Relaxed structures: K3In2Br5

One point defect at a time was put into K3In2Br5: K vacancy (site 1 of 2); In-on-K antisite (site 1 of 2); K vacancy (site 2 of 2). The perfect cell has 30 atoms. Its lattice was held, and the atoms relaxed.

A neutral K vacancy (site 1 of 2) in K3In2Br5 (I4/mmm), 30-atom cell, relaxed in r2SCAN:
{"group": "Fmmm", "cell": {"a": 6.613, "b": 19.838, "c": 33.083}, "sites": [["Br", "4b", 0, 0, 0.5], ["Br", "8h", 0, 0.1704, 0], ["Br", "8i", 0, 0, 0.0995], ["Br", "8i", 0, 0, 0.3036], ["Br", "16m", 0, 0.1594, 0.4012], ["Br", "16m", 0, 0.1663, 0.1993], ["In", "8i", 0, 0, 0.4091], ["In", "16m", 0, 0.1609, 0.0952], ["K", "8h", 0, 0.1641, 0.5], ["K", "8i", 0, 0, 0.2], ["K", "16m", 0, 0.1667, 0.3009]]}

A neutral K vacancy (site 1 of 2) in K3In2Br5 (I4/mmm), 30-atom cell, relaxed in PBEsol:
{"group": "Fmmm", "cell": {"a": 6.518, "b": 19.553, "c": 32.622}, "sites": [["Br", "4b", 0, 0, 0.5], ["Br", "8h", 0, 0.1708, 0], ["Br", "8i", 0, 0, 0.0991], ["Br", "8i", 0, 0, 0.3024], ["Br", "16m", 0, 0.1655, 0.401], ["Br", "16m", 0, 0.1668, 0.1973], ["In", "8i", 0, 0, 0.408], ["In", "16m", 0, 0.1612, 0.0947], ["K", "8h", 0, 0.1632, 0.5], ["K", "8i", 0, 0, 0.1992], ["K", "16m", 0, 0.1663, 0.3008]]}

A neutral In-on-K antisite (site 1 of 2) in K3In2Br5 (I4/mmm), 30-atom cell, relaxed in r2SCAN:
{"group": "Fmmm", "cell": {"a": 6.613, "b": 19.838, "c": 33.083}, "sites": [["Br", "4b", 0, 0, 0.5], ["Br", "8h", 0, 0.1681, 0], ["Br", "8i", 0, 0, 0.1008], ["Br", "8i", 0, 0, 0.2997], ["Br", "16m", 0, 0.1666, 0.2006], ["Br", "16m", 0, 0.1667, 0.4004], ["In", "4a", 0, 0, 0], ["In", "8i", 0, 0, 0.3998], ["In", "16m", 0, 0.1666, 0.0998], ["K", "8h", 0, 0.1656, 0.5], ["K", "8i", 0, 0, 0.1999], ["K", "16m", 0, 0.1668, 0.3008]]}

A neutral In-on-K antisite (site 1 of 2) in K3In2Br5 (I4/mmm), 30-atom cell, relaxed in PBEsol:
{"group": "Fmmm", "cell": {"a": 6.518, "b": 19.553, "c": 32.622}, "sites": [["Br", "4b", 0, 0, 0.5], ["Br", "8h", 0, 0.1672, 0], ["Br", "8i", 0, 0, 0.1], ["Br", "8i", 0, 0, 0.3003], ["Br", "16m", 0, 0.1666, 0.1999], ["Br", "16m", 0, 0.1667, 0.4004], ["In", "4a", 0, 0, 0], ["In", "8i", 0, 0, 0.4003], ["In", "16m", 0, 0.1666, 0.0995], ["K", "8h", 0, 0.1657, 0.5], ["K", "8i", 0, 0, 0.1995], ["K", "16m", 0, 0.1668, 0.3009]]}

A neutral K vacancy (site 2 of 2) in K3In2Br5 (I4/mmm), 30-atom cell, relaxed in r2SCAN:
29
Lattice="4.676 4.676 0 9.3519 -4.676 0 -2.338 -2.338 -16.5413" pbc="T T T"
Br 0 0 -16.067
Br 7.258 -2.582 -13.228
Br 2.094 -2.094 -13.228
Br 2.338 2.338 -13.202
In 4.751 -4.751 -13.07
In 0 0 -13.094
In 4.601 0.075 -13.07
Br 0 0 -10.294
K 7.062 -2.386 -9.968
K 2.29 -2.29 -9.968
Br 4.748 -0.072 -10.048
Br 9.28 0.072 -10.048
Br 2.329 -2.329 -6.711
Br 7.022 -2.347 -6.711
K 0 0 -6.688
K 4.658 0.018 -6.685
K 9.37 -0.018 -6.685
Br 2.338 2.338 -6.162
In 7.014 -2.338 -3.343
Br 0 0 -3.338
Br 4.658 0.018 -3.342
Br 9.37 -0.018 -3.342
In 7.014 2.338 -3.343
In 2.338 2.338 -3.205
Br 7.027 -2.351 -0.1
Br 7.001 2.351 -0.1
K 0 0 -0.003
K 4.686 -0.01 -0.022
K 9.342 0.01 -0.022

A neutral K vacancy (site 2 of 2) in K3In2Br5 (I4/mmm), 30-atom cell, relaxed in PBEsol:
29
Lattice="4.6087 4.6087 0 9.2174 -4.6087 0 -2.3043 -2.3043 -16.3111" pbc="T T T"
K 2.304 2.304 -16.285
Br 0 0 -16.023
Br 7.061 -2.453 -13.055
Br 2.156 -2.156 -13.055
Br 2.304 2.304 -13.023
In 4.663 -4.663 -12.93
In 0 0 -12.947
In 4.555 0.054 -12.93
Br 0 0 -10.13
Br 4.686 -0.077 -9.924
Br 9.14 0.077 -9.924
K 6.964 -2.356 -9.831
K 2.253 -2.253 -9.831
Br 2.299 -2.299 -6.557
Br 6.919 -2.31 -6.557
K 0 0 -6.614
K 4.585 0.024 -6.603
K 9.241 -0.024 -6.603
Br 2.304 2.304 -6.054
In 6.911 -2.302 -3.27
Br 0 0 -3.266
Br 4.577 0.031 -3.283
Br 9.249 -0.031 -3.283
In 6.915 2.302 -3.27
In 2.304 2.304 -3.114
Br 6.923 -2.315 -0.084
Br 6.903 2.315 -0.084
K 4.62 -0.011 -0.006
K 9.206 0.011 -0.006
